Relaxed structures: Amm2 BaTiO3(100) on I4/mmm Ba3In2O6(001)

1 cell of BaTiO3(100) on 1 of Ba3In2O6(001), with [01-1] along [010]; the film is strained by +4.6% and +4.3% in the plane and −2.7% along its normal. The learned potential PET-MAD placed the film on the substrate, for up to three pairs of terminations. DFT then relaxed up to 6 Å on each side of the interface, with the rest of the substrate held and the rest of the film rigid, and the same atoms of each slab alone.

The interface (14 Ba, 6 In, 33 O and 5 Ti atoms), relaxed in r2SCAN+rVV10:
58
Lattice="4.1927 0 0 0 4.1927 0 0 0 64" pbc="T T F"
O 2.092 2.101 7.397
Ba 0.002 4.19 7.718
In 2.096 2.098 9.456
O 2.096 0.001 9.857
O 4.192 2.096 9.854
Ba 4.192 4.191 11.665
O 2.096 0 13.479
O 0 2.096 13.479
In 2.096 2.096 13.873
Ba 0 0 15.617
O 2.096 2.096 15.955
O 0 0 18.163
Ba 2.096 2.096 18.501
In 0 0 20.245
O 2.096 0 20.639
O 0 2.096 20.639
Ba 2.096 2.096 22.445
O 2.096 0 24.251
O 0 2.096 24.251
In 0 0 24.645
Ba 2.096 2.096 26.39
O 0 0 26.727
O 2.096 2.096 28.936
Ba 0 0 29.273
In 2.096 2.096 31.018
O 2.096 0 31.412
O 0 2.096 31.412
Ba 0 0 33.218
O 2.098 0 35.01
O 4.192 2.095 35.011
In 2.091 2.101 35.343
Ba 4.14 0.052 37.304
O 2.176 2.018 37.414
O 0.112 2.103 39.283
Ti 1.94 2.252 39.303
O 2.089 4.081 39.283
Ba 4.11 0.082 41.217
O 2.166 2.027 41.227
O 0.113 2.107 43.151
Ti 1.937 2.255 43.153
O 2.084 4.08 43.151
Ba 4.115 0.076 45.077
O 2.164 2.034 45.078
O 0.115 2.081 47.01
Ti 1.942 2.256 47.008
O 2.064 4.076 47.01
Ba 4.115 0.076 48.942
O 2.164 2.034 48.943
O 0.115 2.081 50.875
Ti 1.942 2.256 50.873
O 2.064 4.076 50.874
Ba 4.109 0.082 52.779
O 2.169 2.028 52.791
O 0.088 2.117 54.753
Ti 1.947 2.244 54.768
O 2.073 4.105 54.753
Ba 4.085 0.113 56.525
O 2.18 2.01 56.608

The strained slab of Amm2 BaTiO3(100) alone (5 Ba, 15 O and 5 Ti atoms), relaxed in r2SCAN+rVV10:
25
Lattice="4.1927 0 0 0 4.1927 0 0 0 30.72" pbc="T T F"
O 0.189 2.049 6.709
O 2.147 4.007 6.709
Ti 1.964 2.232 6.811
Ba 4.141 0.054 8.523
O 2.175 2.021 8.636
O 0.127 2.096 10.566
Ti 1.94 2.255 10.585
O 2.097 4.069 10.566
Ba 4.122 0.071 12.49
O 2.171 2.028 12.491
O 0.122 2.075 14.423
Ti 1.949 2.25 14.421
O 2.071 4.07 14.422
Ba 4.122 0.071 16.354
O 2.171 2.028 16.355
O 0.122 2.075 18.287
Ti 1.949 2.25 18.285
O 2.071 4.07 18.287
Ba 4.116 0.076 20.191
O 2.176 2.022 20.204
O 0.095 2.111 22.165
Ti 1.954 2.239 22.18
O 2.08 4.099 22.166
Ba 4.093 0.108 23.938
O 2.187 2.004 24.02

The interface (14 Ba, 6 In, 33 O and 5 Ti atoms), relaxed in r2SCAN+rVV10:
58
Lattice="4.1927 0 0 0 4.1927 0 0 0 64" pbc="T T F"
O 2.092 2.101 7.072
Ba 0.002 4.19 7.394
In 2.096 2.098 9.131
O 2.096 0.001 9.532
O 4.192 2.096 9.529
Ba 4.192 4.191 11.34
O 2.096 0 13.154
O 0 2.096 13.154
In 2.096 2.096 13.548
Ba 0 0 15.292
O 2.096 2.096 15.63
O 0 0 17.838
Ba 2.096 2.096 18.176
In 0 0 19.92
O 2.096 0 20.314
O 0 2.096 20.314
Ba 2.096 2.096 22.12
O 2.096 0 23.926
O 0 2.096 23.926
In 0 0 24.32
Ba 2.096 2.096 26.065
O 0 0 26.402
O 2.096 2.096 28.611
Ba 0 0 28.948
In 2.096 2.096 30.693
O 2.096 0 31.087
O 0 2.096 31.087
Ba 4.192 0 32.892
O 2.094 0 34.695
O 4.192 2.098 34.695
In 2.095 2.096 35.066
Ba 4.19 0.001 36.864
O 2.1 2.092 37.133
O 0.075 4.117 39.55
Ba 2.051 2.143 39.693
Ti 4.065 0.126 41.456
O 0.002 1.971 41.483
O 2.222 4.189 41.483
Ba 2.042 2.15 43.436
O 0.097 4.099 43.414
Ti 4.065 0.133 45.338
O 4.187 1.953 45.34
O 2.238 4.151 45.34
Ba 2.045 2.146 47.272
O 0.094 4.104 47.273
Ti 4.065 0.133 49.203
O 4.187 1.953 49.204
O 2.238 4.151 49.205
Ba 2.045 2.146 51.136
O 0.094 4.104 51.137
Ti 4.054 0.138 53.045
O 0.021 1.949 53.061
O 2.247 4.17 53.061
O 0.095 4.099 54.988
Ba 2.057 2.136 55.106
Ti 4.078 0.118 56.82
O 0.065 1.892 56.927
O 2.306 4.13 56.926

The strained slab of Amm2 BaTiO3(100) alone (5 Ba, 15 O and 5 Ti atoms), relaxed in r2SCAN+rVV10:
25
Lattice="4.1927 0 0 0 4.1927 0 0 0 30.72" pbc="T T F"
O 0.109 4.086 6.694
Ba 2.013 2.172 6.781
Ti 4.072 0.117 8.535
O 0.005 1.979 8.554
O 2.213 4.183 8.554
Ba 2.043 2.146 10.539
O 0.098 4.098 10.513
Ti 4.066 0.131 12.433
O 4.188 1.95 12.434
O 2.239 4.149 12.434
Ba 2.047 2.144 14.366
O 0.096 4.101 14.367
Ti 4.066 0.131 16.297
O 4.188 1.95 16.299
O 2.239 4.149 16.299
Ba 2.047 2.144 18.231
O 0.096 4.101 18.232
Ti 4.056 0.135 20.139
O 0.023 1.947 20.155
O 2.249 4.168 20.155
O 0.097 4.096 22.082
Ba 2.059 2.133 22.201
Ti 4.079 0.116 23.915
O 0.066 1.89 24.021
O 2.308 4.127 24.02
